Relaxed crystal structures

Fe3TcO6 (P1), relaxed in r2SCAN+U:
{"group": "P1", "cell": {"a": 5.106, "b": 5.114, "c": 5.471, "alpha": 63.21, "beta": 62.35, "gamma": 60.08}, "sites": [["Fe", "1a", 0, 0, 0], ["Fe", "1a", 0.2193, 0.2113, 0.3737], ["Fe", "1a", 0.5056, 0.5006, 0.5102], ["Tc", "1a", 0.7142, 0.7077, 0.895], ["O", "1a", 0.1088, 0.4307, 0.6773], ["O", "1a", 0.3259, 0.9093, 0.1864], ["O", "1a", 0.4252, 0.8051, 0.6867], ["O", "1a", 0.6038, 0.3141, 0.1777], ["O", "1a", 0.805, 0.1009, 0.6744], ["O", "1a", 0.9193, 0.5857, 0.1914]]}
